Relaxed structures: P-6m2 NbN(10-10) on Im-3m W(110)

10 cells of NbN(10-10) on 12 of W(110), with [1-213] along [1-1-1]; the film is strained by +0.3% and −0.4% in the plane and +0.1% along its normal. The learned potential PET-MAD placed the film on the substrate, for up to three pairs of terminations. DFT then relaxed up to 6 Å on each side of the interface, with the rest of the substrate held and the rest of the film rigid, and the same atoms of each slab alone.

The interface (50 N, 50 Nb and 72 W atoms), relaxed in r2SCAN+rVV10:
172
Lattice="-8.2069 0 0 -1.8238 -10.3168 0 0 0 38.4" pbc="T T F"
W -9.118 -9.024 7.238
W -6.382 -9.024 7.238
W -3.647 -9.024 7.238
W -7.294 -6.445 7.238
W -4.559 -6.445 7.238
W -1.823 -6.445 7.238
W -8.206 -3.866 7.238
W -5.47 -3.866 7.238
W -2.735 -3.866 7.238
W -6.382 -1.287 7.238
W -3.647 -1.287 7.238
W -0.911 -1.287 7.238
W -10.029 -10.315 9.389
W -7.294 -10.315 9.389
W -4.558 -10.315 9.389
W -8.206 -7.736 9.389
W -5.47 -7.736 9.389
W -2.734 -7.736 9.389
W -9.118 -5.157 9.389
W -6.382 -5.157 9.389
W -3.646 -5.157 9.389
W -7.294 -2.578 9.389
W -4.558 -2.578 9.389
W -1.823 -2.578 9.389
W -9.119 -9.027 11.617
W -6.383 -9.027 11.617
W -3.647 -9.027 11.617
W -7.295 -6.448 11.617
W -4.559 -6.448 11.617
W -1.824 -6.448 11.617
W -8.207 -3.869 11.617
W -5.471 -3.869 11.617
W -2.736 -3.869 11.617
W -6.383 -1.29 11.617
W -3.647 -1.29 11.617
W -0.912 -1.29 11.617
W -4.562 -10.313 13.847
W -1.826 -10.315 13.848
W -6.381 -5.16 13.848
W -3.645 -5.162 13.847
W -0.914 -5.153 13.844
W -5.47 -0.005 13.844
W -8.207 -7.737 13.851
W -5.468 -7.742 13.851
W -2.739 -7.733 13.851
W -7.295 -2.579 13.852
W -4.557 -2.58 13.856
W -1.827 -2.579 13.856
W -9.105 -9.031 16.06
W -6.386 -9.036 16.086
W -3.641 -9.01 16.095
W -4.566 -6.465 16.095
W -7.309 -6.444 16.06
W -1.821 -6.438 16.086
W -8.197 -3.869 16.075
W -5.475 -3.88 16.089
W -2.732 -3.883 16.087
W -6.394 -1.289 16.075
W -3.651 -1.275 16.087
W -0.909 -1.278 16.089
W -4.507 -2.561 18.201
W -1.877 -2.597 18.2
W -10.012 -10.267 18.342
W -4.446 -10.154 18.331
W -5.584 -7.819 18.306
W -8.207 -7.736 18.326
W -2.622 -7.655 18.306
W -3.76 -5.32 18.331
W -6.401 -5.208 18.342
W -0.935 -5.041 18.348
W -5.448 -0.117 18.348
W -7.296 -2.578 18.374
N -9.275 -8.727 20.038
N -7.14 -6.743 20.039
N -5.158 -4.678 20.089
N -3.192 -2.577 20.083
N -1.225 -0.475 20.09
N -5.092 -8.794 20.171
N -3.115 -6.677 20.17
N -1.076 -4.694 20.34
N -5.307 -0.459 20.341
N -7.295 -2.577 20.371
Nb -7.156 -8.767 20.95
Nb -3.068 -8.761 20.948
Nb -9.259 -6.703 20.95
Nb -5.14 -6.709 20.948
Nb -7.247 -4.635 20.958
Nb -3.129 -4.633 20.959
Nb -5.247 -2.562 20.953
Nb -1.137 -2.592 20.953
Nb -7.344 -0.518 20.958
Nb -3.255 -0.521 20.959
N -6.152 -7.734 22.648
N -2.055 -7.736 22.648
N -8.174 -9.78 22.663
N -4.066 -9.805 22.653
N -8.24 -5.69 22.663
N -4.142 -5.666 22.653
N -6.235 -3.62 22.671
N -2.138 -3.596 22.671
N -4.245 -1.557 22.671
N -8.356 -1.534 22.671
Nb -6.114 -9.797 23.509
Nb -2.01 -9.794 23.506
Nb -8.207 -7.735 23.506
Nb -4.104 -7.735 23.506
Nb -6.197 -5.676 23.506
Nb -2.094 -5.673 23.509
Nb -8.297 -3.608 23.515
Nb -4.193 -3.61 23.51
Nb -6.294 -1.545 23.515
Nb -2.19 -1.543 23.51
N -9.209 -8.767 25.21
N -5.106 -8.767 25.21
N -7.203 -6.704 25.21
N -3.1 -6.704 25.21
N -5.197 -4.64 25.21
N -1.094 -4.64 25.21
N -7.295 -2.577 25.21
N -3.191 -2.577 25.21
N -5.288 -0.514 25.21
N -1.185 -0.514 25.21
Nb -7.16 -8.766 26.063
Nb -3.057 -8.766 26.063
Nb -9.258 -6.703 26.063
Nb -5.154 -6.703 26.063
Nb -7.251 -4.639 26.063
Nb -3.148 -4.639 26.063
Nb -5.245 -2.576 26.063
Nb -1.142 -2.576 26.063
Nb -7.343 -0.513 26.063
Nb -3.239 -0.513 26.063
N -8.165 -9.796 27.766
N -4.062 -9.796 27.766
N -6.159 -7.733 27.766
N -2.056 -7.733 27.766
N -8.256 -5.669 27.766
N -4.153 -5.669 27.766
N -6.25 -3.606 27.766
N -2.147 -3.606 27.766
N -8.348 -1.543 27.766
N -4.244 -1.543 27.766
Nb -6.113 -9.796 28.628
Nb -2.01 -9.796 28.628
Nb -8.21 -7.733 28.628
Nb -4.107 -7.733 28.628
Nb -6.204 -5.67 28.628
Nb -2.101 -5.67 28.628
Nb -8.302 -3.606 28.628
Nb -4.198 -3.606 28.628
Nb -6.296 -1.543 28.628
Nb -2.192 -1.543 28.628
N -9.212 -8.765 30.311
N -5.109 -8.765 30.311
N -7.206 -6.702 30.311
N -3.103 -6.702 30.311
N -5.2 -4.638 30.311
N -1.096 -4.638 30.311
N -7.297 -2.575 30.311
N -3.194 -2.575 30.311
N -5.291 -0.511 30.311
N -1.188 -0.511 30.311
Nb -7.158 -8.76 31.156
Nb -3.055 -8.76 31.156
Nb -9.255 -6.697 31.156
Nb -5.152 -6.697 31.156
Nb -7.249 -4.633 31.156
Nb -3.146 -4.633 31.156
Nb -5.243 -2.57 31.156
Nb -1.14 -2.57 31.156
Nb -7.34 -0.506 31.156
Nb -3.237 -0.506 31.156

The strained slab of P-6m2 NbN(10-10) alone (50 N and 50 Nb atoms), relaxed in r2SCAN+rVV10:
100
Lattice="-8.2069 0 0 -1.8238 -10.3168 0 0 0 24" pbc="T T F"
N -9.212 -8.765 6.585
N -5.108 -8.765 6.585
N -7.206 -6.702 6.585
N -3.102 -6.702 6.585
N -5.2 -4.639 6.585
N -1.096 -4.639 6.585
N -7.297 -2.575 6.585
N -3.193 -2.575 6.585
N -5.291 -0.512 6.585
N -1.187 -0.512 6.585
Nb -7.16 -8.765 7.178
Nb -3.057 -8.765 7.178
Nb -9.258 -6.702 7.178
Nb -5.154 -6.702 7.178
Nb -7.252 -4.638 7.178
Nb -3.148 -4.638 7.178
Nb -5.245 -2.575 7.178
Nb -1.142 -2.575 7.178
Nb -7.343 -0.512 7.178
Nb -3.239 -0.512 7.178
N -8.163 -9.797 8.942
N -4.06 -9.797 8.942
N -6.157 -7.734 8.942
N -2.054 -7.734 8.942
N -8.255 -5.671 8.942
N -4.151 -5.67 8.942
N -6.248 -3.607 8.942
N -2.145 -3.607 8.942
N -8.346 -1.544 8.942
N -4.242 -1.544 8.942
Nb -6.112 -9.797 9.785
Nb -2.008 -9.797 9.785
Nb -8.209 -7.734 9.785
Nb -4.105 -7.734 9.785
Nb -6.203 -5.671 9.785
Nb -2.099 -5.671 9.785
Nb -8.3 -3.607 9.785
Nb -4.197 -3.607 9.785
Nb -6.294 -1.544 9.785
Nb -2.19 -1.544 9.785
N -9.211 -8.766 11.497
N -5.108 -8.766 11.497
N -7.205 -6.702 11.497
N -3.102 -6.702 11.497
N -5.199 -4.639 11.497
N -1.096 -4.639 11.497
N -7.297 -2.576 11.497
N -3.193 -2.576 11.497
N -5.29 -0.512 11.497
N -1.187 -0.512 11.497
Nb -7.162 -8.765 12.35
Nb -3.059 -8.765 12.35
Nb -9.26 -6.701 12.35
Nb -5.156 -6.701 12.35
Nb -7.253 -4.638 12.35
Nb -3.15 -4.638 12.35
Nb -5.247 -2.575 12.35
Nb -1.144 -2.575 12.35
Nb -7.345 -0.511 12.35
Nb -3.241 -0.511 12.35
N -8.167 -9.795 14.053
N -4.064 -9.795 14.053
N -6.161 -7.731 14.053
N -2.058 -7.731 14.053
N -8.258 -5.668 14.053
N -4.155 -5.668 14.053
N -6.252 -3.605 14.053
N -2.149 -3.605 14.053
N -8.35 -1.541 14.053
N -4.246 -1.541 14.053
Nb -6.115 -9.795 14.915
Nb -2.012 -9.795 14.915
Nb -8.213 -7.731 14.915
Nb -4.109 -7.731 14.915
Nb -6.206 -5.668 14.915
Nb -2.103 -5.668 14.915
Nb -8.304 -3.605 14.915
Nb -4.2 -3.605 14.915
Nb -6.298 -1.541 14.915
Nb -2.194 -1.541 14.915
N -9.214 -8.763 16.598
N -5.111 -8.763 16.598
N -7.208 -6.7 16.598
N -3.105 -6.7 16.598
N -5.202 -4.637 16.598
N -1.099 -4.637 16.598
N -7.299 -2.573 16.598
N -3.196 -2.573 16.598
N -5.293 -0.51 16.598
N -1.19 -0.51 16.598
Nb -7.16 -8.758 17.443
Nb -3.057 -8.758 17.443
Nb -9.258 -6.695 17.443
Nb -5.154 -6.695 17.443
Nb -7.251 -4.632 17.443
Nb -3.148 -4.632 17.443
Nb -5.245 -2.568 17.443
Nb -1.142 -2.568 17.443
Nb -7.343 -0.505 17.443
Nb -3.239 -0.505 17.443
